Relaxed structures from a DFT study of interstitial O near the interface of amorphous Al2O3 on amorphous InGa3Zn2O8

They can include metastable forms and reference structures, such as a clean host or a free molecule. Learned potentials proposed many of the starting structures, and made any amorphous part.

A periodic cell (Al52Ga30In10O159Zn20, charge +1, net moment 1 μB), relaxed in r2SCAN:
271
Lattice="11 0 0 0 11 0 0 0 25.3497" pbc="T T T"
O 8.031 9.538 0.01
O 0.306 9.913 0.244
Ga 8.335 3.91 0.297
In 2.47 3.856 0.439
O 5.443 7.109 0.462
Zn 7.644 0.381 0.718
Zn 3.599 0.664 0.703
Ga 9.627 9.114 0.897
Ga 5.469 5.074 1.003
Ga 3.308 7.29 1.059
O 5.773 3.14 1.218
O 3.635 5.424 1.17
O 8.941 5.454 1.18
O 1.462 7.734 1.208
In 10.964 6.181 1.278
O 6.292 7.932 1.4
O 8.975 2.78 1.612
O 2.982 2.265 1.691
Zn 10.921 2.838 1.736
O 3.275 10.058 1.691
O 0.336 0.957 1.764
Zn 1.414 9.763 1.906
O 8.981 10.519 2.139
O 6.326 0.319 2.181
O 0.787 4.436 2.312
O 9.841 7.806 2.304
Ga 6.032 2.044 2.647
O 5.997 5.576 2.752
Zn 8.291 6.389 2.82
O 3.937 7.765 2.764
Ga 10.258 0.356 3.194
Zn 8.743 3.605 3.316
Ga 5.69 7.388 3.396
Ga 3.817 9.801 3.417
Ga 2.83 2.004 3.479
In 7.317 9.957 3.492
O 0.366 9.826 3.599
O 7.432 7.902 3.685
O 0.945 6.696 3.826
O 4.648 2.551 3.865
Zn 4.806 4.621 3.917
Ga 10.703 8.054 3.95
O 7.269 2.445 3.951
O 2.876 0.314 4.098
Ga 1.256 4.788 4.073
O 9.991 1.892 4.251
O 8.768 5.181 4.313
Zn 2.812 7.09 4.33
O 5.402 9.637 4.32
O 1.721 2.907 4.586
O 3.09 5.154 4.658
O 8.71 10.697 4.911
O 2.912 8.895 5.013
Zn 1.6 10.352 5.125
Ga 8.302 1.516 5.224
O 5.012 7.17 5.163
Ga 5.498 2.454 5.56
O 5.921 4.266 5.609
O 10.105 8.007 5.657
O 0.524 4.694 5.823
Zn 10.709 2.898 5.868
Ga 4.564 8.822 5.977
O 6.634 1.104 6.077
In 7.834 4.993 6.207
Zn 4.812 5.823 6.445
O 8.752 2.854 6.504
In 2.441 3.855 6.528
Zn 10.767 6.319 6.604
O 4.057 2.438 6.73
In 9.123 9.557 6.681
O 0.559 10.307 6.687
O 4.524 10.429 6.965
O 7.093 9.155 7.197
O 0.959 2.453 7.442
Ga 6.3 10.795 7.383
O 9.202 5.742 7.496
O 1.351 7.052 7.479
O 6.33 5.998 7.657
Zn 1.513 0.583 7.768
O 3.635 5.072 7.763
O 4.212 8.041 7.798
Ga 0.858 8.746 7.754
O 8.856 0.249 8.06
Ga 4.447 1.927 8.447
In 8.045 2.209 8.484
O 10.122 8.869 8.481
O 6.129 1.169 8.678
Zn 2.895 6.699 8.704
Ga 3.856 9.787 8.669
In 6.191 7.821 8.769
O 3.158 0.74 8.896
O 2.023 9.545 8.89
Ga 5.472 4.824 8.965
O 7.142 3.989 9.112
Ga 0.377 2.737 9.214
Zn 8.789 5.124 9.258
O 9.656 3.218 9.523
O 5.499 9.715 9.6
O 0.255 0.874 9.711
O 4.521 3.29 9.672
O 1.631 3.958 9.805
Ga 9.604 10.91 9.758
Ga 9.518 7.905 9.92
O 4.873 6.299 9.961
O 7.792 7.322 9.982
Zn 1.91 0.049 10.368
O 10.08 6.229 10.37
O 8.216 0.985 10.546
Zn 6.303 0.24 10.553
O 2.135 6.94 10.618
Ga 3.093 3.351 10.816
O 9.814 9.473 10.99
In 0.779 5.413 11.156
O 3.007 9.816 11.316
O 2.455 1.768 11.526
In 9.136 2.576 11.645
Zn 7.859 6.305 11.73
Ga 4.444 6.369 11.758
Ga 2.21 8.304 11.892
O 5.324 1.031 12.042
O 0 3.518 11.977
O 3.525 4.682 12.037
O 8.239 4.459 12.148
O 6.093 6.89 12.41
Zn 3.676 0.187 12.513
O 10.292 1.087 12.826
Ga 1.071 1.578 12.793
Ga 9.866 9.104 12.839
O 3.506 7.475 12.97
O 8.521 7.828 12.967
O 0.651 8.335 12.998
O 0.635 5.643 13.278
Ga 6.185 1.872 13.391
O 1.964 0.085 13.49
Ga 6.756 8.239 13.523
O 8.031 2.119 13.619
O 5.991 3.685 13.653
Al 0.066 4.054 13.69
Zn 4.11 4.135 13.758
Al 7.83 4.087 13.827
O 6.588 10.034 13.763
O 1.292 2.851 14.078
Al 0.723 7.057 14.269
O 9.732 10.022 14.431
Ga 9.457 0.941 14.577
O 9.558 4.035 14.604
O 7.515 5.601 14.794
Al 3.758 7.5 14.799
O 4.221 5.705 15.009
O 5.528 1.364 15.103
O 5.782 7.617 15.078
O 3.376 9.305 15.071
Al 2.014 10.482 15.117
O 2.111 6.793 15.268
O 10.362 7.281 15.333
Al 6.5 10.851 15.294
O 3.315 3.425 15.496
Al 5.893 5.788 15.611
Al 8.802 6.491 15.718
Al 1.48 2.505 15.844
O 8.092 0.373 15.902
O 10.56 1.897 15.903
Al 2.578 5.125 15.872
Al 9.978 8.996 15.934
O 2.33 0.948 16.04
O 0.71 9.66 16.042
O 0.881 4.279 16.122
O 8.295 8.212 16.081
Al 4.822 2.696 16.157
Al 9.878 3.573 16.392
O 5.856 4.124 16.468
O 5.769 9.82 16.499
Al 6.612 8.219 16.708
Al 4.099 9.38 16.696
O 9.038 5.191 16.943
O 8.161 2.881 16.957
O 4.117 7.673 17.012
O 6.717 6.38 17.176
Al 7.365 4.422 17.362
Al 8.066 1.217 17.464
O 2.717 5.311 17.616
O 4.401 1.961 17.667
O 2.984 10.204 17.672
O 1.628 2.527 17.802
Al 1.216 9.631 17.77
Al 2.775 1.035 17.919
Al 2.946 6.985 18.124
O 10.273 9.117 18.118
O 10.389 3.468 18.22
Al 1.25 4.348 18.211
O 1.496 7.972 18.247
O 6.632 0.635 18.314
O 6.92 8.559 18.434
O 9.437 0.805 18.51
O 0.98 0.198 18.601
Al 0.01 1.803 18.556
O 0.21 5.758 18.555
Al 9.561 5.083 18.921
Al 7.334 6.854 18.906
Al 10.839 7.451 18.948
O 7.554 4.815 19.088
O 9.075 6.885 19.075
Al 5.237 1.599 19.223
Al 6.465 10.097 19.318
Al 9.537 10.23 19.359
O 3.482 0.96 19.675
O 3.549 6.789 19.766
O 4.875 9.324 19.759
O 1.933 4.249 20.026
O 6.086 2.903 20.181
O 6.096 6.519 20.162
O 8.014 9.992 20.241
O 0.545 1.884 20.271
Al 1.08 0.141 20.479
Al 6.249 4.703 20.548
O 5.786 0.457 20.586
Al 4.88 7.767 20.621
O 2.221 9.737 20.605
O 9.866 4.752 20.652
O 0.258 7.508 20.685
Al 3.893 10.517 20.678
Al 2.997 5.461 20.779
O 10.513 10.337 20.797
Al 1.387 3.045 21.22
O 4.454 4.613 21.358
Al 6.687 1.751 21.549
Al 0.126 5.835 21.521
Al 1.808 8.157 21.544
O 6.42 8.457 21.792
O 1.885 6.242 21.908
O 3.694 8.161 21.929
O 8.364 2.401 21.958
Al 7.753 9.675 21.954
Al 8.962 4.261 22.106
O 7.276 4.915 22.067
O 1.119 0.4 22.276
O 2.768 2.488 22.256
O 0.469 3.974 22.383
O 3.999 10.949 22.484
Al 10.732 10.214 22.617
Al 4.22 3.429 22.672
O 9.211 9.078 22.745
O 7.09 0.141 22.756
O 9.856 5.986 22.805
O 5.698 2.47 22.861
Al 2.576 0.86 23.045
O 0.91 8.833 23.04
O 5.052 6.319 23.435
Al 6.657 5.778 23.5
Al 4.276 7.843 23.539
Al 5.454 10.844 23.517
Al 8.786 1.776 23.575
Al 9.342 7.472 23.558
O 10.085 0.59 23.897
O 9.332 3.627 23.948
O 5.538 9.115 24.009
Al 0.107 3.999 24.071
O 7.672 7.127 24.084
O 4.107 3.497 24.447
O 2.175 0.601 24.702
O 2.949 8.002 24.671
Al 5.752 2.568 24.764
Al 1.126 8.389 24.785
O 5.172 0.844 24.923
O 7.575 1.959 24.868
O 6.701 4.589 24.874
O 0.959 5.205 24.999
O 10.358 7.697 24.985
O 0.588 2.638 25.11
Al 6.786 8.341 25.06
Al 0.473 0.778 25.243

A periodic cell (Al52Ga30In10O159Zn20, charge -2), relaxed in r2SCAN:
271
Lattice="11 0 0 0 11 0 0 0 25.3497" pbc="T T T"
Al 6.635 8.16 0.057
O 7.918 9.434 0.096
Ga 8.311 3.896 0.216
O 0.322 9.871 0.264
In 2.409 3.788 0.439
O 5.332 6.947 0.451
Zn 3.597 0.651 0.722
Zn 7.592 0.339 0.757
Ga 9.6 9.114 0.857
Ga 5.407 5.075 0.963
Ga 3.363 7.163 0.959
O 5.725 3.12 1.208
O 1.482 7.662 1.186
O 3.545 5.299 1.276
O 8.852 5.41 1.27
In 10.9 6.167 1.28
O 8.903 2.792 1.582
O 2.938 2.235 1.724
O 0.316 0.96 1.783
Zn 10.829 2.816 1.824
Zn 1.415 9.567 1.935
O 3.23 10.158 1.856
O 9.013 10.542 2.094
O 9.858 7.814 2.222
O 6.891 8.095 2.19
O 6.346 0.342 2.255
O 0.685 4.445 2.372
Ga 6.058 2.078 2.659
O 3.846 7.743 2.702
O 5.934 5.474 2.761
Zn 8.248 6.69 2.814
Zn 8.56 3.926 3.089
Ga 10.243 0.366 3.227
Ga 5.549 7.271 3.188
In 7.442 9.821 3.433
Ga 2.802 2.015 3.508
Ga 3.9 9.964 3.526
O 0.322 9.794 3.6
O 4.631 2.558 3.886
O 7.283 2.636 3.908
Zn 4.714 4.613 3.949
O 0.772 6.762 3.882
Ga 1.204 4.876 4.088
Ga 10.435 8.098 4.067
O 10.074 1.98 4.2
Zn 2.635 7.231 4.196
O 2.915 0.4 4.313
O 8.617 5.392 4.254
O 5.532 9.747 4.331
O 8.587 8.292 4.495
O 1.795 3.032 4.623
O 3.054 5.343 4.704
O 8.729 10.893 4.861
O 3.099 8.899 5.016
Ga 8.314 1.689 5.13
O 5.412 7.229 5.055
Zn 1.568 10.173 5.052
Ga 5.384 2.461 5.613
O 5.798 4.263 5.691
Zn 10.777 2.891 5.813
O 0.487 4.757 5.843
Ga 4.862 8.868 5.93
O 10.741 8.32 5.994
O 6.659 1.26 6.1
In 7.767 5.083 6.141
Zn 4.791 6.011 6.377
In 8.958 9.37 6.41
O 8.786 2.981 6.46
In 2.418 4.041 6.566
Zn 10.835 6.356 6.735
O 3.897 2.352 6.798
O 0.996 10.584 6.78
O 4.652 10.501 6.955
Zn 2.267 0.928 7.139
O 6.974 9.117 7.07
O 1.044 2.525 7.387
O 9.128 5.943 7.419
Ga 6.479 10.89 7.394
O 6.338 6.037 7.607
Ga 0.872 8.872 7.606
O 3.698 5.164 7.743
O 1.304 7.067 7.731
O 4.341 8.038 7.664
O 8.569 0.202 7.923
In 8.061 2.272 8.402
Ga 4.485 1.94 8.543
O 10.098 9.11 8.499
Ga 3.937 9.787 8.576
O 6.152 1.226 8.721
Zn 2.934 6.858 8.74
In 6.236 7.824 8.766
O 3.218 0.694 8.907
Ga 5.456 4.874 8.888
O 2.179 9.29 8.891
Ga 0.408 2.637 9.14
O 7.145 4.04 9.068
Zn 8.817 5.17 9.16
O 9.691 3.236 9.433
O 5.542 9.696 9.604
Ga 9.578 10.814 9.554
O 0.159 0.854 9.736
O 4.513 3.355 9.68
O 1.627 3.913 9.781
O 4.882 6.348 9.917
O 7.861 7.298 9.946
Ga 9.587 7.933 9.864
Zn 1.782 10.867 10.078
O 10.191 6.255 10.229
Zn 6.362 0.233 10.542
O 8.261 0.949 10.468
Ga 3.076 3.356 10.827
O 2.305 6.884 10.772
O 9.796 9.452 10.995
In 0.806 5.396 11.117
O 2.88 9.863 11.305
O 2.464 1.776 11.528
In 9.161 2.536 11.57
Zn 7.787 6.292 11.699
Ga 4.314 6.422 11.698
O 10.986 3.52 11.939
O 5.34 1.025 12.011
O 3.518 4.684 12.047
Ga 2.2 8.347 11.967
O 8.245 4.449 12.11
Zn 3.621 0.25 12.389
O 6.02 6.905 12.354
O 10.295 1.102 12.838
Ga 1.084 1.541 12.781
Ga 9.821 9.075 12.819
O 3.512 7.535 13.034
O 8.474 7.796 12.966
O 0.618 8.312 13.014
O 0.62 5.623 13.255
Ga 6.177 1.855 13.381
O 1.975 0.08 13.522
Ga 6.703 8.215 13.502
O 8.024 2.1 13.583
O 5.994 3.67 13.643
Al 0.052 4.027 13.65
Al 7.839 4.069 13.792
Zn 4.125 4.157 13.762
O 6.577 10.015 13.762
O 1.284 2.84 14.064
Al 0.711 7.022 14.265
O 9.714 10.006 14.41
Ga 9.453 0.936 14.567
O 9.556 4.005 14.583
O 7.511 5.585 14.768
Al 3.751 7.497 14.851
O 4.221 5.698 15.038
O 5.526 1.352 15.102
O 5.787 7.6 15.088
O 3.37 9.293 15.13
Al 2.026 10.479 15.147
O 2.096 6.766 15.27
O 10.348 7.262 15.321
Al 6.489 10.83 15.293
O 3.315 3.419 15.501
Al 5.902 5.773 15.616
Al 8.783 6.479 15.72
Al 1.473 2.499 15.84
O 8.083 0.358 15.898
O 10.561 1.886 15.894
Al 2.572 5.114 15.901
Al 9.977 8.985 15.909
O 2.326 0.952 16.06
O 0.882 4.264 16.132
O 8.301 8.208 16.089
O 0.691 9.665 16.053
Al 4.816 2.679 16.165
Al 9.881 3.558 16.391
O 5.862 4.105 16.469
O 5.768 9.797 16.504
Al 6.626 8.208 16.731
Al 4.102 9.362 16.755
O 9.038 5.164 16.914
O 8.16 2.847 16.951
O 4.113 7.646 17.03
O 6.743 6.363 17.163
Al 7.381 4.393 17.363
Al 8.053 1.185 17.476
O 2.715 5.306 17.646
O 4.397 1.935 17.672
O 2.954 10.194 17.676
O 1.627 2.522 17.825
Al 1.193 9.615 17.793
Al 2.763 1.019 17.947
O 10.281 9.103 18.148
O 10.377 3.446 18.225
Al 1.25 4.338 18.249
Al 2.965 6.979 18.191
O 1.492 7.945 18.231
O 6.624 0.59 18.33
O 9.443 0.793 18.502
O 6.93 8.532 18.456
O 0.976 0.197 18.618
Al 0.008 1.794 18.579
O 0.187 5.731 18.556
Al 7.324 6.823 18.934
Al 9.547 5.048 18.97
Al 10.838 7.427 18.962
O 7.59 4.774 19.079
O 9.071 6.857 19.095
Al 5.233 1.542 19.227
Al 6.464 10.045 19.398
Al 9.54 10.227 19.378
O 3.504 0.913 19.69
O 4.831 9.313 19.707
O 3.526 6.815 19.838
O 6.074 2.891 20.137
O 1.907 4.253 20.055
O 6.039 6.434 20.096
O 0.539 1.876 20.295
O 8.04 10.034 20.253
Al 1.072 0.132 20.514
O 5.814 0.445 20.629
Al 6.208 4.689 20.552
O 2.193 9.726 20.598
O 9.865 4.692 20.69
O 0.288 7.48 20.679
Al 4.995 7.799 20.742
Al 3.877 10.441 20.718
Al 2.991 5.467 20.82
O 10.518 10.317 20.809
Al 1.362 3.047 21.255
O 4.412 4.526 21.323
Al 6.641 1.798 21.514
Al 0.107 5.836 21.566
Al 1.837 8.137 21.565
O 6.332 8.559 21.707
Al 7.687 9.554 21.935
O 8.322 2.324 22.002
O 1.879 6.229 21.957
O 3.678 8.245 21.959
O 7.253 4.878 22.052
Al 8.934 4.226 22.165
O 1.11 0.367 22.308
O 2.742 2.443 22.262
O 0.473 3.982 22.429
O 4.023 10.92 22.522
Al 10.711 10.151 22.627
Al 4.184 3.396 22.673
O 9.174 9.027 22.736
O 5.674 2.462 22.85
O 9.79 6.048 22.753
O 7.165 0.079 22.87
O 0.903 8.809 23.037
Al 2.579 0.817 23.071
O 5.054 6.328 23.16
Al 8.506 1.314 23.48
Al 6.618 5.769 23.487
Al 9.235 7.456 23.599
Al 4.33 7.842 23.554
Al 5.46 10.712 23.607
O 10.024 0.458 23.894
O 9.293 3.791 23.958
Al 0.051 3.952 24.105
O 7.601 7.073 24.215
O 5.452 9.083 24.308
O 4.058 3.484 24.44
O 2.914 7.898 24.615
O 2.166 0.584 24.731
Al 5.74 2.567 24.761
O 6.628 4.509 24.811
Al 1.114 8.324 24.768
O 5.147 0.842 24.922
O 7.555 1.896 24.857
O 0.906 5.159 25.034
O 10.339 7.673 24.96
O 0.534 2.588 25.121
Al 0.454 0.737 25.285

A periodic cell (Al52Ga30In10O159Zn20, charge -2), relaxed in r2SCAN:
271
Lattice="11 0 0 0 11 0 0 0 25.3497" pbc="T T T"
O 5.208 6.971 0.048
Ga 8.276 3.953 0.234
O 0.274 9.902 0.239
In 2.442 3.869 0.426
Zn 7.503 0.323 0.685
Zn 3.59 0.683 0.674
Ga 5.421 5.217 0.876
Ga 9.554 9.13 0.851
Ga 3.348 7.255 0.977
O 5.788 3.236 1.178
O 8.845 5.488 1.209
O 1.442 7.709 1.196
O 3.568 5.375 1.304
In 10.887 6.197 1.273
O 8.917 2.828 1.583
O 0.292 0.975 1.736
O 2.949 2.278 1.664
Zn 10.86 2.846 1.697
O 3.225 10.114 1.681
O 6.492 8.469 1.779
Zn 1.395 9.669 1.879
O 8.958 10.523 2.098
O 6.302 0.398 2.211
O 0.678 4.451 2.333
O 9.791 7.838 2.321
Ga 6.034 2.127 2.597
O 6.005 5.658 2.64
O 3.918 7.799 2.691
Zn 8.243 6.429 2.882
Ga 10.229 0.349 3.145
Zn 8.715 3.659 3.26
Ga 5.741 7.478 3.276
In 7.306 9.777 3.326
Ga 3.836 9.831 3.369
Ga 2.828 2.036 3.456
O 0.349 9.839 3.58
O 4.628 2.649 3.81
Zn 4.761 4.731 3.78
O 0.926 6.723 3.85
Ga 10.68 8.075 3.95
O 7.224 2.529 3.97
O 2.92 0.359 4.103
Ga 1.214 4.817 4.058
O 7.453 7.751 4.07
O 9.966 1.861 4.231
Zn 2.832 7.112 4.232
O 8.862 5.17 4.325
O 5.396 9.665 4.319
O 1.687 2.906 4.57
O 3.053 5.147 4.623
O 8.614 10.675 4.861
O 2.871 8.925 4.967
O 4.89 7.182 5.069
Zn 1.597 10.395 5.067
Ga 8.279 1.51 5.164
Ga 5.536 2.559 5.472
O 5.91 4.377 5.534
O 10.179 8.06 5.701
Zn 10.695 2.907 5.819
O 0.524 4.703 5.829
Ga 4.528 8.837 5.904
O 6.62 1.191 6.082
In 7.825 5.067 6.146
Zn 4.804 5.881 6.4
O 8.752 2.863 6.468
In 2.461 3.874 6.467
Zn 10.761 6.32 6.595
In 9.061 9.572 6.625
O 4.104 2.493 6.691
O 0.568 10.357 6.651
O 4.494 10.433 6.938
O 7.067 9.198 7.236
Ga 6.264 10.837 7.3
O 0.967 2.48 7.424
O 9.173 5.785 7.485
O 1.299 7.07 7.53
O 6.306 6.04 7.645
Zn 1.536 0.616 7.708
O 3.638 5.099 7.742
Ga 0.816 8.784 7.695
O 4.188 8.048 7.775
O 8.863 0.282 8.018
Ga 4.447 1.945 8.405
In 8.037 2.221 8.435
O 10.088 8.932 8.479
Ga 3.839 9.785 8.633
O 6.113 1.156 8.666
Zn 2.862 6.714 8.702
In 6.16 7.848 8.769
O 3.149 0.76 8.856
Ga 5.425 4.842 8.916
O 2.003 9.552 8.853
O 7.104 3.993 9.056
Ga 0.365 2.736 9.183
Zn 8.754 5.123 9.228
O 9.648 3.235 9.523
O 5.432 9.703 9.641
O 0.238 0.883 9.699
O 4.49 3.296 9.65
Ga 9.599 10.898 9.711
O 1.6 3.943 9.845
Ga 9.505 7.917 9.901
O 4.853 6.301 9.965
O 7.77 7.355 9.982
Zn 1.893 0.034 10.319
O 10.039 6.231 10.371
Zn 6.298 0.245 10.523
O 8.222 0.984 10.527
O 2.089 6.901 10.634
Ga 3.079 3.333 10.824
O 9.812 9.473 10.99
In 0.712 5.378 11.198
O 2.955 9.796 11.303
O 2.454 1.723 11.506
In 9.168 2.564 11.66
Zn 7.869 6.306 11.721
Ga 4.454 6.345 11.768
Ga 2.191 8.273 11.89
O 5.332 1.007 12.051
O 10.989 3.521 12.084
O 8.209 4.443 12.129
O 3.56 4.647 12.054
O 6.099 6.876 12.422
Zn 3.678 0.151 12.488
O 10.306 1.027 12.826
Ga 1.084 1.51 12.794
Ga 9.866 9.113 12.845
O 3.516 7.472 12.965
O 8.522 7.83 12.971
O 0.64 8.324 13.007
O 0.659 5.641 13.305
Ga 6.194 1.839 13.411
O 2.003 0.035 13.52
O 8.042 2.085 13.609
Ga 6.762 8.219 13.553
O 6.002 3.653 13.676
Zn 4.119 4.109 13.791
Al 7.841 4.08 13.821
O 6.587 10.018 13.786
Al 0.171 4.048 13.86
O 1.4 2.771 14.04
Al 0.727 7.059 14.291
O 9.732 10.005 14.454
Ga 9.461 0.924 14.593
O 9.545 3.998 14.6
O 7.515 5.597 14.79
Al 3.779 7.498 14.799
O 4.228 5.698 15.022
O 5.535 1.346 15.131
O 5.788 7.602 15.103
O 3.428 9.28 15.124
Al 2.071 10.462 15.165
O 2.132 6.821 15.273
Al 6.498 10.823 15.326
O 10.362 7.267 15.354
O 3.338 3.429 15.545
Al 5.902 5.786 15.641
Al 8.791 6.483 15.744
Al 1.544 2.516 15.825
O 8.088 0.362 15.919
O 10.586 1.901 15.883
O 0.88 4.303 15.858
Al 2.573 5.152 15.892
Al 9.998 8.985 15.967
O 0.734 9.643 16.047
O 2.354 0.952 16.06
O 8.305 8.21 16.101
Al 4.834 2.677 16.204
Al 9.841 3.542 16.39
O 5.862 4.117 16.494
O 5.788 9.782 16.526
Al 6.646 8.212 16.783
Al 4.133 9.322 16.78
O 9.042 5.162 16.929
O 8.151 2.843 16.97
O 4.15 7.619 17.089
O 6.761 6.366 17.184
Al 7.382 4.4 17.384
Al 8.018 1.177 17.508
O 2.675 5.314 17.646
O 2.968 10.183 17.649
O 4.4 1.929 17.703
O 1.648 2.583 17.777
Al 1.228 9.608 17.788
Al 2.782 1.009 17.945
O 10.293 9.113 18.105
O 10.41 3.469 18.195
Al 2.991 6.979 18.25
O 1.507 7.942 18.25
O 6.614 0.564 18.364
Al 1.288 4.345 18.366
O 9.47 0.814 18.455
Al 0.02 1.807 18.517
O 6.968 8.531 18.503
O 1.003 0.227 18.561
O 0.203 5.73 18.563
Al 9.556 5.058 18.97
Al 7.336 6.828 18.963
Al 10.856 7.428 18.969
O 7.617 4.761 19.096
O 9.09 6.863 19.091
Al 5.242 1.479 19.25
Al 9.56 10.26 19.336
Al 6.446 9.935 19.576
O 3.486 0.859 19.703
O 4.776 9.243 19.713
O 3.508 6.799 19.913
O 6.071 2.876 20.142
O 1.919 4.261 20.109
O 6.039 6.409 20.083
O 0.553 1.905 20.238
O 8.102 10.157 20.25
Al 1.096 0.16 20.459
Al 6.22 4.673 20.545
O 2.131 9.704 20.55
O 5.822 0.428 20.664
O 9.878 4.72 20.696
O 0.296 7.472 20.688
Al 3.824 10.334 20.738
O 10.55 10.338 20.757
Al 2.996 5.468 20.898
Al 5.024 7.72 20.908
Al 1.333 3.039 21.275
O 4.42 4.517 21.358
Al 6.675 1.788 21.506
O 6.43 8.724 21.478
Al 0.107 5.856 21.591
Al 1.83 8.159 21.577
Al 7.763 9.666 21.926
O 8.343 2.387 21.986
O 7.258 4.908 22.04
O 1.882 6.252 22.018
O 3.645 8.405 22.002
Al 8.929 4.255 22.166
O 1.111 0.406 22.252
O 2.717 2.466 22.277
O 0.456 3.998 22.434
O 4.003 10.989 22.497
Al 10.726 10.193 22.579
Al 4.19 3.355 22.652
O 5.182 6.634 22.719
O 9.217 9.075 22.713
O 5.686 2.45 22.841
O 9.792 6.078 22.777
O 7.204 0.175 22.853
Al 2.56 0.834 23.049
O 0.884 8.846 23.035
Al 6.594 5.891 23.403
Al 8.542 1.422 23.488
Al 5.456 10.842 23.543
Al 9.228 7.509 23.593
Al 4.325 7.902 23.61
O 10.05 0.532 23.854
O 9.284 3.802 23.972
Al 0.041 3.99 24.108
O 7.574 7.178 24.147
O 5.458 9.207 24.197
O 4.083 3.576 24.407
O 2.865 7.932 24.612
O 2.138 0.594 24.699
Al 5.76 2.647 24.744
O 6.608 4.614 24.733
Al 1.083 8.365 24.767
O 5.156 0.923 24.909
O 7.559 1.974 24.861
O 0.911 5.194 25.027
O 10.307 7.695 24.99
O 0.545 2.618 25.097
Al 0.429 0.759 25.228
Al 6.584 8.31 25.345
O 7.983 9.538 25.284
